Relaxed structures from a DFT study of Al on La's site next to interstitial O in La2O3 (P-3m1)

They can include metastable forms and reference structures, such as a clean host or a free molecule. Learned potentials proposed many of the starting structures, and made any amorphous part.

A periodic cell (AlLa47O73, charge +1, net moment 1 μB), relaxed in HSE06:
121
Lattice="0 13.5758 0 11.757 -6.7879 0 0 -6.7879 -12.2783" pbc="T T T"
Al 2.014 -5.706 -11.573
O 3.57 -4.746 -11.512
O 1.948 -1.121 -11.456
O 1.993 6.057 -11.479
O 5.828 -7.882 -11.377
O 7.832 -4.53 -11.377
O 5.853 -1.153 -11.362
O 9.794 -1.136 -11.406
O 0.02 2.291 -11.371
O 3.912 2.267 -11.432
O 9.84 -7.959 -11.323
O 0.469 -4.81 -11.325
O 7.882 2.248 -11.326
La 5.875 -5.594 -10.802
La 1.964 1.109 -10.757
La 3.862 4.509 -10.835
La 7.817 -9.041 -10.729
La 9.828 -5.661 -10.724
La 0.099 -2.379 -10.719
La 3.846 -2.344 -10.743
La 7.849 -2.248 -10.739
La 5.881 1.12 -10.74
La 9.927 1.105 -10.706
La 0.053 4.617 -10.738
O 2.973 -5.889 -9.508
O 9.998 -10.305 -9.265
O 3.861 -6.852 -9.273
O 5.685 -3.509 -9.325
O 1.973 3.597 -9.328
O 7.761 -6.786 -9.227
O 9.787 -3.421 -9.197
O 0.026 0.012 -9.18
O 7.843 -0.015 -9.185
O 3.899 0.053 -9.226
O 5.822 3.447 -9.246
O 2.02 -2.992 -9.115
O 11.519 -0.237 -9.059
La 9.857 -7.941 -7.713
La 7.81 -4.571 -7.712
La 11.699 -4.534 -7.698
La 9.762 -1.165 -7.691
La 1.959 -1.078 -7.689
La 5.867 -1.076 -7.705
La 7.884 2.21 -7.709
La 3.941 2.34 -7.728
La 5.966 5.626 -7.673
La 1.813 5.657 -7.675
La 0.018 9.028 -7.704
La 3.895 -4.393 -7.635
O 5.816 -5.669 -7.052
O 9.773 -5.693 -7.061
O 7.742 -2.325 -7.08
O 5.883 1.174 -7.068
O 1.966 1.254 -7.055
O 7.887 4.485 -7.099
O 3.899 4.627 -7.085
O 0.003 -2.284 -7.003
O 11.73 -2.319 -6.966
O 3.946 -2.189 -6.959
O 9.811 1.132 -7.005
O 1.973 7.932 -7
O 9.791 -7.944 -5.284
O 7.817 -4.557 -5.277
O 5.91 -1.088 -5.267
O 3.942 2.323 -5.272
O 7.862 2.255 -5.261
O 5.935 5.646 -5.273
O 11.72 -4.558 -5.222
O 3.922 -4.481 -5.191
O 9.752 -1.156 -5.228
O 1.953 -1.077 -5.183
O 11.755 2.24 -5.232
O 1.913 5.67 -5.246
La 11.752 -9.063 -4.605
La 5.87 -5.66 -4.6
La 9.764 -5.699 -4.599
La 7.805 -2.297 -4.602
La 11.727 -2.273 -4.574
La 3.949 -2.202 -4.573
La 9.804 1.101 -4.585
La 1.971 1.197 -4.65
La 5.893 1.154 -4.613
La 7.865 4.497 -4.589
La 3.907 4.588 -4.64
La 1.959 7.934 -4.581
O 11.663 -6.816 -3.05
O 5.919 -3.355 -3.071
O 4.018 0.023 -3.109
O 1.962 3.423 -3.124
O 5.906 3.4 -3.072
O 3.946 6.763 -3.099
O 1.924 10.19 -3.062
O 9.774 -3.432 -3.03
O 11.728 -0.059 -3.028
O 7.816 0.012 -3.012
O 9.788 3.402 -3.04
O 7.895 6.791 -3.043
La 11.742 -4.553 -1.658
La 1.94 -1.162 -1.693
La 3.948 2.278 -1.697
La 5.892 -1.102 -1.563
La 7.868 2.264 -1.559
La 1.943 5.632 -1.571
La 3.93 9.034 -1.584
La 7.87 -4.525 -1.508
La 9.813 -1.15 -1.503
La 5.88 5.639 -1.534
La 9.807 5.668 -1.549
La 0.006 9.059 -1.533
O 1.969 1.117 -1.131
O 3.884 -2.267 -0.941
O 9.813 1.116 -0.858
O 5.871 1.189 -0.881
O -0.001 4.425 -0.86
O 3.922 4.476 -0.9
O 7.837 4.526 -0.875
O 1.968 7.911 -0.931
O 5.894 7.916 -0.892
O 0.051 11.331 -0.877
O 9.862 -5.617 -0.82
O 7.826 -2.253 -0.841

A periodic cell (AlLa47O73), relaxed in HSE06:
121
Lattice="0 13.5758 0 11.757 -6.7879 0 0 -6.7879 -12.2783" pbc="T T T"
O 3.65 -4.709 -11.477
O 1.949 -1.107 -11.454
O 1.995 5.987 -11.483
O 5.864 -7.901 -11.371
Al 2.091 -5.729 -11.352
O 7.837 -4.538 -11.377
O 9.783 -1.151 -11.421
O 5.851 -1.142 -11.374
O 0.01 2.29 -11.382
O 3.919 2.28 -11.414
O 9.847 -7.965 -11.342
O 7.893 2.24 -11.331
O 0.496 -4.815 -11.236
La 5.832 -5.608 -10.797
La 3.858 -2.334 -10.752
La 1.967 1.126 -10.752
La 3.865 4.547 -10.809
La 7.843 -9.057 -10.727
La 9.823 -5.673 -10.727
La 0.111 -2.385 -10.7
La 7.834 -2.26 -10.735
La 5.889 1.124 -10.733
La 9.946 1.088 -10.687
La 0.048 4.615 -10.745
O 2.625 -6.039 -9.45
O 9.969 -10.288 -9.254
O 3.888 -6.767 -9.311
O 5.721 -3.472 -9.34
O 1.971 3.575 -9.339
O 7.825 -6.815 -9.191
O 9.781 -3.423 -9.188
O 0.015 0.014 -9.185
O 7.83 -0.021 -9.184
O 3.899 0.051 -9.222
O 5.864 3.423 -9.209
O 2.008 -2.983 -9.125
O 11.442 -0.236 -9.1
La 3.807 -4.487 -7.753
La 9.835 -7.917 -7.698
La 7.801 -4.571 -7.715
La 11.71 -4.505 -7.702
La 9.763 -1.17 -7.685
La 1.961 -1.085 -7.692
La 5.848 -1.112 -7.703
La 7.853 2.214 -7.7
La 3.937 2.332 -7.722
La 11.737 2.254 -7.673
La 5.943 5.631 -7.691
La 1.874 5.741 -7.747
O 5.802 -5.666 -7.089
O 7.742 -2.327 -7.063
O 1.965 1.248 -7.061
O 5.87 1.151 -7.054
O 7.875 4.491 -7.072
O 3.902 4.609 -7.078
O 11.746 -9.07 -6.992
O 9.779 -5.67 -7.045
O 3.932 -2.252 -7.002
O 9.792 1.133 -6.988
O 0.01 4.507 -6.995
O 1.895 7.966 -6.897
O 9.792 -7.923 -5.253
O 7.808 -4.562 -5.277
O 5.885 -1.107 -5.264
O 3.937 2.317 -5.27
O 5.924 5.657 -5.279
O 3.906 -4.513 -5.233
O 11.727 -4.538 -5.247
O 9.757 -1.164 -5.221
O 1.955 -1.087 -5.213
O 7.841 2.252 -5.25
O 11.708 2.262 -5.179
O 1.942 5.675 -5.228
La 11.755 -9.048 -4.591
La 9.775 -5.665 -4.589
La 5.841 -5.647 -4.627
La 3.926 -2.251 -4.607
La 7.799 -2.299 -4.598
La 11.753 -2.264 -4.597
La 5.874 1.14 -4.602
La 9.776 1.095 -4.571
La 1.966 1.185 -4.648
La 7.853 4.501 -4.586
La 3.912 4.581 -4.64
La 1.944 7.941 -4.556
O 11.733 -6.769 -3.05
O 5.89 -3.37 -3.085
O 3.974 0.032 -3.096
O 1.951 3.38 -3.098
O 5.915 3.413 -3.076
O 3.965 6.777 -3.081
O 1.952 10.198 -3.078
O 9.765 -3.447 -3.04
O 11.729 -0.081 -3.014
O 7.805 -0.006 -3.035
O 9.761 3.411 -3.018
O 7.906 6.795 -3.008
La 1.963 -1.13 -1.653
La 5.901 -1.117 -1.561
La 0.05 2.207 -1.597
La 3.93 2.267 -1.648
La 1.942 5.64 -1.563
La 3.941 9.047 -1.569
La 7.893 -4.545 -1.506
La 9.831 -1.171 -1.508
La 7.86 2.266 -1.549
La 11.754 2.275 -1.534
La 5.878 5.653 -1.544
La 9.794 5.661 -1.545
O 2.003 1.114 -0.992
O 3.905 -2.259 -0.922
O 7.837 -2.268 -0.856
O 9.811 1.105 -0.875
O 5.872 1.166 -0.891
O 3.917 4.494 -0.907
O 7.827 4.522 -0.871
O 1.966 7.923 -0.932
O 5.9 7.926 -0.882
O 0.043 11.33 -0.896
O 9.89 -5.626 -0.809
O 0.014 4.413 -0.843

A periodic cell (AlLa47O73, charge -2), relaxed in HSE06:
121
Lattice="0 13.5758 0 11.757 -6.7879 0 0 -6.7879 -12.2783" pbc="T T T"
O 3.7 -6.913 -12.186
Al 11.705 -2.282 -11.602
O 9.803 -7.865 -11.369
O 7.774 -4.558 -11.392
O -0.001 -4.489 -11.432
O 11.715 -4.054 -11.389
O 10.177 -1.383 -11.387
O 5.917 -1.157 -11.36
O 1.947 -1.058 -11.39
O 3.936 2.24 -11.421
O 7.884 2.214 -11.364
O 5.955 -8.057 -11.275
O 3.868 -4.399 -11.271
O 1.455 5.369 -11.278
La 1.968 -5.798 -10.851
La 5.732 -5.76 -10.798
La 3.791 4.596 -10.845
La 7.913 -9.1 -10.701
La 9.795 -5.551 -10.715
La 7.922 -2.31 -10.709
La 0.02 -2.241 -10.738
La 3.898 -2.179 -10.699
La 9.908 1.03 -10.724
La 5.887 1.131 -10.727
La 1.909 1.274 -10.729
O 7.992 -0.11 -9.286
O 0.009 0.218 -9.318
O 9.839 -10.16 -9.214
O 3.815 -6.868 -9.209
O 7.874 -6.81 -9.152
O 1.924 -3.237 -9.151
O 3.922 0.006 -9.184
O 9.491 -3.543 -9.121
O 5.874 -3.351 -9.107
O 11.724 0.335 -9.116
O 2.197 3.187 -9.081
O 5.934 3.268 -9.123
La 1.949 5.662 -7.774
La 9.754 -7.895 -7.694
La 3.911 -4.509 -7.721
La 7.813 -4.538 -7.714
La 5.883 -1.189 -7.653
La 1.986 -1.114 -7.667
La 9.794 -1.138 -7.733
La 7.819 2.247 -7.69
La 0.021 2.291 -7.747
La 3.925 2.258 -7.693
La 11.751 2.289 -7.732
La 5.857 5.615 -7.713
O 5.816 -5.712 -7.064
O -0.001 4.545 -7.106
O 1.977 7.938 -7.053
O 11.753 -8.944 -7.029
O 9.833 -5.667 -7.024
O 3.912 -2.265 -6.981
O 7.835 -2.243 -6.972
O 1.932 1.123 -6.963
O 5.921 1.058 -6.999
O 9.762 1.118 -7.021
O 3.909 4.534 -7.01
O 7.827 4.505 -7.042
O 9.756 -7.931 -5.256
O 3.937 -4.541 -5.273
O 7.817 -4.547 -5.26
O 11.749 -4.468 -5.278
O 9.801 -1.145 -5.258
O 7.811 2.256 -5.252
O 11.73 2.292 -5.271
O 5.866 5.634 -5.255
O 1.947 5.67 -5.316
O 5.868 -1.165 -5.176
O 1.981 -1.124 -5.188
O 3.93 2.255 -5.188
La 1.944 7.941 -4.654
La 5.881 -5.675 -4.616
La 9.814 -5.653 -4.639
La 7.843 -2.288 -4.565
La 0.001 -2.23 -4.617
La 5.879 1.104 -4.563
La 9.779 1.118 -4.632
La 1.918 1.164 -4.579
La 3.879 4.53 -4.588
La 7.809 4.506 -4.604
La 0.021 4.56 -4.627
La 3.911 -2.313 -4.547
O 11.64 -6.719 -3.206
O 1.953 10.058 -3.19
O 5.907 -3.518 -3.086
O 7.908 0.038 -3.062
O 11.748 0.049 -3.101
O 9.773 3.397 -3.085
O 1.889 3.512 -3.137
O 3.884 6.748 -3.057
O 7.841 6.742 -3.057
O 9.743 -3.403 -3.046
O 3.926 -0.014 -3.027
O 5.965 3.418 -3.023
La 9.784 5.677 -1.689
La 0.012 9.05 -1.699
La 11.642 -4.451 -1.591
La 7.865 2.281 -1.554
La 3.921 8.918 -1.586
La 7.814 -4.535 -1.535
La 9.749 -1.081 -1.529
La 2.12 -1.033 -1.523
La 5.897 5.587 -1.523
La 1.954 5.652 -1.544
La 5.765 -1.125 -1.424
La 3.897 2.155 -1.425
O 1.781 1.232 -1.051
O 0.042 11.35 -1.133
O 3.894 -2.47 -1.032
O 9.775 -5.729 -0.871
O 7.822 -2.264 -0.885
O 11.723 -2.205 -0.898
O 5.95 1.151 -0.911
O 9.86 1.181 -0.862
O 3.905 4.502 -0.889
O 7.911 4.553 -0.85
O 1.872 7.944 -0.877
O 5.9 7.859 -0.877

A periodic cell (AlLa47O73, charge +1, net moment 1 μB), relaxed in DD-r2SCAN (22.5% exact exchange):
121
Lattice="0 13.59 0 11.7693 -6.795 0 0 -6.795 -12.2225" pbc="T T T"
Al 2.012 -5.712 -11.511
O 3.566 -4.758 -11.448
O 1.949 -1.125 -11.4
O 9.804 -1.133 -11.356
O 3.913 2.273 -11.369
O 1.993 6.07 -11.417
O 9.848 -7.962 -11.274
O 5.828 -7.887 -11.31
O 0.472 -4.815 -11.265
O 7.834 -4.532 -11.32
O 5.855 -1.154 -11.305
O 0.016 2.296 -11.319
O 7.888 2.251 -11.274
La 3.862 4.517 -10.775
La 7.829 -9.051 -10.67
La 9.833 -5.664 -10.671
La 5.874 -5.599 -10.744
La 0.093 -2.374 -10.668
La 3.848 -2.343 -10.688
La 7.857 -2.246 -10.682
La 1.96 1.11 -10.699
La 5.886 1.124 -10.684
La 9.933 1.108 -10.655
La 0.045 4.622 -10.687
O 2.945 -5.886 -9.467
O 5.702 -3.498 -9.272
O 1.965 3.58 -9.275
O 9.984 -10.296 -9.229
O 3.848 -6.834 -9.223
O 7.776 -6.789 -9.189
O 9.803 -3.406 -9.168
O 0.029 0.003 -9.152
O 3.897 0.034 -9.185
O 7.859 -0.011 -9.155
O 5.832 3.446 -9.204
O 2.015 -3.019 -9.06
O 11.539 -0.219 -9.018
La 9.862 -7.947 -7.691
La 7.814 -4.569 -7.687
La 11.717 -4.53 -7.674
La 9.77 -1.158 -7.659
La 1.959 -1.082 -7.653
La 5.867 -1.084 -7.679
La 7.889 2.22 -7.687
La 3.939 2.34 -7.699
La 5.965 5.635 -7.651
La 0.03 9.037 -7.687
La 3.893 -4.401 -7.602
La 1.814 5.668 -7.645
O 7.752 -2.321 -7.054
O 7.887 4.497 -7.073
O 3.9 4.632 -7.065
O 11.766 -9.081 -6.979
O 5.822 -5.674 -7.03
O 9.785 -5.69 -7.043
O 9.822 1.142 -6.984
O 5.887 1.172 -7.047
O 1.965 1.251 -7.026
O 1.976 7.937 -6.962
O 11.739 -2.316 -6.938
O 3.947 -2.196 -6.927
O 9.797 -7.945 -5.259
O 7.823 -4.558 -5.255
O 5.934 5.653 -5.251
O 11.732 -4.557 -5.197
O 3.927 -4.49 -5.159
O 1.953 -1.083 -5.153
O 5.911 -1.09 -5.239
O 9.762 -1.149 -5.202
O 3.943 2.324 -5.246
O 7.866 2.261 -5.238
O 1.915 5.673 -5.215
O 0 9.04 -5.209
La 11.758 -9.073 -4.583
La 5.878 -5.667 -4.573
La 9.774 -5.697 -4.582
La 7.814 -2.294 -4.576
La 9.814 1.111 -4.564
La 1.968 1.195 -4.619
La 5.898 1.155 -4.592
La 7.868 4.507 -4.568
La 3.911 4.59 -4.615
La 11.735 -2.272 -4.548
La 3.95 -2.21 -4.543
La 1.957 7.941 -4.549
O 5.923 -3.362 -3.051
O 4.009 0.024 -3.09
O 1.964 3.422 -3.104
O 5.908 3.407 -3.062
O 3.948 6.765 -3.075
O 11.683 -6.814 -3.044
O 9.776 -3.425 -3.025
O 7.82 0.011 -3.002
O 11.741 -0.047 -3.017
O 9.8 3.408 -3.034
O 7.89 6.802 -3.034
O 1.93 10.196 -3.048
La 11.757 -4.555 -1.654
La 1.942 -1.158 -1.691
La 3.946 2.279 -1.692
La 5.894 -1.103 -1.556
La 7.871 2.27 -1.557
La 1.947 5.639 -1.57
La 9.814 5.676 -1.551
La 3.931 9.045 -1.58
La 7.872 -4.527 -1.508
La 9.818 -1.147 -1.506
La 5.882 5.647 -1.533
La 0.004 9.068 -1.534
O 1.967 1.119 -1.118
O 11.765 -2.362 -0.864
O 3.885 -2.267 -0.936
O 9.817 1.121 -0.861
O 5.873 1.191 -0.879
O 3.924 4.478 -0.895
O 7.845 4.533 -0.878
O 1.968 7.919 -0.929
O 5.896 7.926 -0.889
O 0.048 11.347 -0.881
O 9.871 -5.62 -0.826
O 7.83 -2.252 -0.838

A periodic cell (AlLa47O73), relaxed in DD-r2SCAN (22.5% exact exchange):
121
Lattice="0 13.59 0 11.7693 -6.795 0 0 -6.795 -12.2225" pbc="T T T"
O 3.649 -4.716 -11.417
O 1.953 -1.111 -11.4
O 9.798 -1.142 -11.373
O 3.921 2.285 -11.356
O 1.997 6.002 -11.424
O 9.857 -7.965 -11.292
O 5.863 -7.903 -11.312
Al 2.092 -5.731 -11.297
O 7.843 -4.535 -11.324
O 5.857 -1.14 -11.319
O 7.899 2.248 -11.28
O 0.01 2.296 -11.33
O 0.501 -4.819 -11.18
La 3.869 4.554 -10.753
La 7.853 -9.061 -10.672
La 9.829 -5.672 -10.677
La 5.841 -5.611 -10.74
La 0.106 -2.377 -10.652
La 3.863 -2.333 -10.7
La 7.847 -2.254 -10.681
La 1.965 1.127 -10.698
La 5.896 1.129 -10.68
La 0.044 4.623 -10.695
La 9.951 1.096 -10.639
O 2.614 -6.035 -9.409
O 3.877 -6.764 -9.259
O 5.741 -3.461 -9.287
O 1.966 3.561 -9.287
O 9.961 -10.28 -9.218
O 7.827 -6.809 -9.167
O 9.8 -3.405 -9.164
O 0.022 0.005 -9.158
O 3.9 0.036 -9.184
O 7.853 -0.013 -9.156
O 5.865 3.431 -9.178
O 2.003 -3.007 -9.071
O 11.47 -0.217 -9.053
La 9.847 -7.925 -7.677
La 7.806 -4.567 -7.693
La 3.808 -4.49 -7.721
La 11.731 -4.5 -7.681
La 9.775 -1.161 -7.654
La 1.962 -1.087 -7.659
La 5.852 -1.116 -7.68
La 7.868 2.226 -7.679
La 3.938 2.336 -7.697
La 5.941 5.643 -7.67
La 1.875 5.753 -7.717
La 0 9.049 -7.662
O 5.81 -5.669 -7.066
O 7.879 4.506 -7.054
O 3.904 4.615 -7.057
O 11.756 -9.078 -6.97
O 9.792 -5.669 -7.034
O 3.937 -2.252 -6.971
O 7.755 -2.321 -7.039
O 9.809 1.146 -6.969
O 1.967 1.246 -7.035
O 5.879 1.155 -7.038
O 0.008 4.516 -6.968
O 1.904 7.973 -6.859
O 7.818 -4.56 -5.258
O 5.926 5.666 -5.259
O 9.801 -7.925 -5.234
O 3.915 -4.515 -5.199
O 11.742 -4.538 -5.225
O 9.769 -1.155 -5.196
O 1.957 -1.088 -5.183
O 5.891 -1.105 -5.238
O 3.942 2.318 -5.247
O 7.849 2.262 -5.23
O 11.728 2.268 -5.157
O 1.944 5.679 -5.198
La 11.764 -9.058 -4.57
La 5.854 -5.651 -4.602
La 9.787 -5.664 -4.575
La 3.931 -2.252 -4.579
La 7.812 -2.294 -4.576
La 11.762 -2.263 -4.571
La 5.883 1.145 -4.585
La 9.793 1.109 -4.552
La 1.966 1.186 -4.621
La 7.86 4.515 -4.569
La 3.916 4.585 -4.616
La 1.947 7.95 -4.524
O 5.904 -3.374 -3.065
O 3.973 0.032 -3.08
O 1.955 3.385 -3.082
O 5.919 3.42 -3.067
O 3.968 6.781 -3.062
O 1.957 10.208 -3.06
O 11.747 -6.769 -3.042
O 9.775 -3.436 -3.037
O 11.742 -0.067 -3.004
O 7.814 -0.001 -3.025
O 9.779 3.42 -3.017
O 7.901 6.809 -3.01
La 1.967 -1.126 -1.652
La 5.904 -1.114 -1.559
La 0.052 2.215 -1.592
La 3.932 2.271 -1.645
La 7.865 2.274 -1.551
La 1.948 5.648 -1.565
La 9.806 5.674 -1.55
La 3.943 9.059 -1.568
La 7.894 -4.541 -1.509
La 9.837 -1.164 -1.513
La 11.768 2.28 -1.537
La 5.883 5.662 -1.544
O 2.004 1.118 -0.985
O 3.908 -2.259 -0.92
O 7.843 -2.263 -0.856
O 9.818 1.114 -0.879
O 5.878 1.171 -0.891
O 3.923 4.498 -0.905
O 7.839 4.534 -0.878
O 1.968 7.932 -0.933
O 5.905 7.938 -0.882
O 0.042 11.348 -0.9
O 9.896 -5.624 -0.817
O 0.012 4.424 -0.848

A periodic cell (AlLa47O73, charge -2), relaxed in DD-r2SCAN (22.5% exact exchange):
121
Lattice="0 13.59 0 11.7693 -6.795 0 0 -6.795 -12.2225" pbc="T T T"
O 3.708 -6.92 -12.135
Al 11.72 -2.286 -11.535
O 0 -4.501 -11.377
O 3.937 2.244 -11.371
O 9.818 -7.876 -11.313
O 7.792 -4.559 -11.344
O 11.73 -4.055 -11.325
O 10.195 -1.389 -11.323
O 5.926 -1.154 -11.309
O 1.951 -1.061 -11.333
O 7.894 2.218 -11.31
O 5.966 -8.059 -11.221
O 3.874 -4.402 -11.221
O 1.453 5.371 -11.217
La 1.974 -5.803 -10.797
La 3.801 4.601 -10.791
La 5.746 -5.758 -10.746
La 9.807 -5.561 -10.664
La 7.927 -2.311 -10.66
La 0.022 -2.249 -10.682
La 9.918 1.034 -10.673
La 5.891 1.136 -10.675
La 1.918 1.272 -10.678
La 7.918 -9.107 -10.649
La 3.908 -2.186 -10.649
O 0.01 0.192 -9.264
O 9.854 -10.187 -9.177
O 3.829 -6.866 -9.164
O 7.984 -0.098 -9.241
O 3.92 0.021 -9.153
O 7.886 -6.8 -9.127
O 9.523 -3.539 -9.07
O 5.895 -3.36 -9.092
O 1.927 -3.269 -9.118
O 11.745 0.313 -9.066
O 5.927 3.289 -9.099
O 2.194 3.21 -9.038
La 1.945 5.659 -7.753
La 9.776 -7.901 -7.671
La 3.911 -4.519 -7.698
La 7.821 -4.542 -7.684
La 9.814 -1.146 -7.711
La 7.836 2.247 -7.669
La 0.018 2.299 -7.72
La 3.93 2.264 -7.663
La 5.861 5.623 -7.693
La 0.001 9.082 -7.699
La 5.896 -1.182 -7.632
La 1.986 -1.109 -7.644
O -0.001 4.546 -7.065
O 5.825 -5.714 -7.038
O 9.843 -5.674 -6.996
O 3.92 -2.266 -6.971
O 0 -2.165 -7.005
O 7.843 -2.244 -6.951
O 5.931 1.066 -6.98
O 9.775 1.118 -6.996
O 3.917 4.542 -6.983
O 7.842 4.513 -7.029
O 1.983 7.94 -7.02
O 1.933 1.126 -6.94
O 1.949 5.67 -5.284
O 9.773 -7.939 -5.231
O 3.941 -4.543 -5.244
O 7.827 -4.55 -5.232
O 11.761 -4.477 -5.244
O 5.875 -1.16 -5.162
O 1.986 -1.125 -5.171
O 9.812 -1.146 -5.234
O 3.936 2.258 -5.169
O 7.825 2.261 -5.229
O 11.748 2.29 -5.238
O 5.877 5.641 -5.234
La 5.888 -5.681 -4.594
La 9.822 -5.658 -4.613
La 0.008 -2.234 -4.589
La 9.792 1.118 -4.609
La 1.926 1.163 -4.552
La 3.89 4.533 -4.564
La 7.822 4.513 -4.588
La 0.018 4.562 -4.597
La 1.952 7.939 -4.629
La 3.92 -2.309 -4.529
La 7.849 -2.284 -4.542
La 5.886 1.11 -4.54
O 11.666 -6.741 -3.18
O 1.954 10.087 -3.164
O 5.914 -3.501 -3.074
O 7.909 0.033 -3.052
O 11.762 0.036 -3.085
O 9.789 3.401 -3.072
O 1.905 3.498 -3.111
O 3.894 6.755 -3.051
O 7.849 6.756 -3.052
O 9.756 -3.402 -3.035
O 3.931 -0.011 -3.03
O 5.961 3.421 -3.021
La 9.801 5.679 -1.683
La 0.014 9.062 -1.694
La 11.662 -4.461 -1.591
La 7.876 2.283 -1.557
La 3.924 8.935 -1.589
La 7.825 -4.537 -1.535
La 9.765 -1.087 -1.529
La 2.115 -1.042 -1.522
La 5.903 5.598 -1.526
La 1.956 5.656 -1.542
La 5.774 -1.124 -1.428
La 3.899 2.159 -1.432
O 1.784 1.228 -1.051
O 0.04 11.357 -1.116
O 3.901 -2.47 -1.035
O 9.786 -5.737 -0.872
O 7.833 -2.266 -0.885
O 11.74 -2.213 -0.898
O 5.959 1.158 -0.92
O 9.873 1.18 -0.865
O 3.913 4.51 -0.89
O 7.919 4.56 -0.855
O 5.905 7.872 -0.883
O 1.875 7.951 -0.877

A periodic cell (AlLa47O73, charge +1, net moment 1 μB), relaxed in r2SCAN:
121
Lattice="0 13.632 0 11.8057 -6.816 0 0 -6.816 -12.2535" pbc="T T T"
Al 2.016 -5.745 -11.491
O 3.577 -4.761 -11.457
O 1.952 -1.124 -11.43
O 9.834 -1.138 -11.387
O 0.012 2.298 -11.352
O 3.927 2.284 -11.394
O 1.99 6.066 -11.436
O 9.88 -7.99 -11.308
O 5.851 -7.914 -11.336
O 0.467 -4.836 -11.267
O 7.857 -4.552 -11.346
O 5.881 -1.15 -11.339
O 7.915 2.258 -11.308
La 5.891 -5.62 -10.755
La 3.872 4.539 -10.796
La 7.857 -9.082 -10.698
La 9.862 -5.688 -10.698
La 0.096 -2.384 -10.693
La 3.866 -2.32 -10.701
La 7.88 -2.256 -10.707
La 1.966 1.119 -10.725
La 5.908 1.131 -10.711
La 9.963 1.111 -10.681
La 0.042 4.627 -10.716
O 2.918 -5.856 -9.533
O 3.841 -6.844 -9.252
O 5.729 -3.498 -9.299
O 1.967 3.58 -9.303
O 10.007 -10.325 -9.25
O 7.806 -6.811 -9.212
O 9.834 -3.418 -9.191
O 0.024 0.003 -9.174
O 3.91 0.015 -9.223
O 7.886 -0.013 -9.178
O 5.861 3.451 -9.223
O 2.014 -3.019 -9.088
O 11.577 -0.218 -9.039
La 9.892 -7.969 -7.71
La 7.844 -4.582 -7.706
La 11.758 -4.541 -7.698
La 9.803 -1.161 -7.679
La 1.964 -1.089 -7.674
La 5.888 -1.094 -7.699
La 7.911 2.229 -7.709
La 3.953 2.349 -7.724
La 1.828 5.7 -7.685
La 5.983 5.656 -7.678
La 0.025 9.067 -7.712
La 3.9 -4.43 -7.642
O 5.845 -5.689 -7.052
O 9.818 -5.705 -7.057
O 7.781 -2.328 -7.066
O 5.902 1.171 -7.07
O 1.975 1.252 -7.05
O 7.911 4.515 -7.088
O 3.914 4.645 -7.093
O 11.8 -9.111 -6.994
O 11.781 -2.32 -6.962
O 3.96 -2.213 -6.952
O 9.851 1.147 -7.001
O 1.974 7.967 -6.976
O 9.83 -7.968 -5.266
O 7.849 -4.572 -5.265
O 5.927 -1.097 -5.252
O 3.956 2.333 -5.269
O 7.887 2.269 -5.252
O 5.951 5.672 -5.268
O 11.774 -4.569 -5.214
O 3.938 -4.511 -5.179
O 9.794 -1.152 -5.211
O 1.96 -1.088 -5.17
O 11.804 2.252 -5.219
O 1.924 5.693 -5.235
La 11.797 -9.103 -4.591
La 5.895 -5.683 -4.587
La 9.809 -5.71 -4.59
La 7.838 -2.3 -4.583
La 11.777 -2.277 -4.564
La 3.961 -2.226 -4.559
La 9.842 1.118 -4.574
La 1.978 1.197 -4.635
La 5.914 1.157 -4.606
La 7.893 4.523 -4.579
La 3.923 4.606 -4.632
La 1.963 7.965 -4.558
O 5.937 -3.372 -3.063
O 4.016 0.036 -3.097
O 1.98 3.424 -3.109
O 5.916 3.413 -3.067
O 3.961 6.78 -3.082
O 1.94 10.227 -3.058
O 11.732 -6.827 -3.045
O 9.808 -3.439 -3.034
O 11.782 -0.051 -3.022
O 7.834 0.014 -3.009
O 9.827 3.416 -3.044
O 7.915 6.82 -3.039
La 11.803 -4.577 -1.652
La 1.947 -1.157 -1.69
La 3.956 2.287 -1.7
La 5.913 -1.104 -1.559
La 7.889 2.271 -1.56
La 1.955 5.657 -1.574
La 9.842 5.691 -1.558
La 3.944 9.078 -1.583
La 7.899 -4.543 -1.517
La 9.853 -1.156 -1.514
La 5.9 5.665 -1.54
La 0.002 9.093 -1.542
O 1.981 1.122 -1.086
O 3.898 -2.269 -0.935
O 9.845 1.121 -0.868
O 5.881 1.195 -0.869
O 0 4.442 -0.866
O 3.937 4.488 -0.886
O 7.868 4.542 -0.881
O 1.976 7.946 -0.931
O 5.914 7.953 -0.894
O 0.045 11.378 -0.889
O 9.904 -5.64 -0.829
O 7.854 -2.26 -0.846
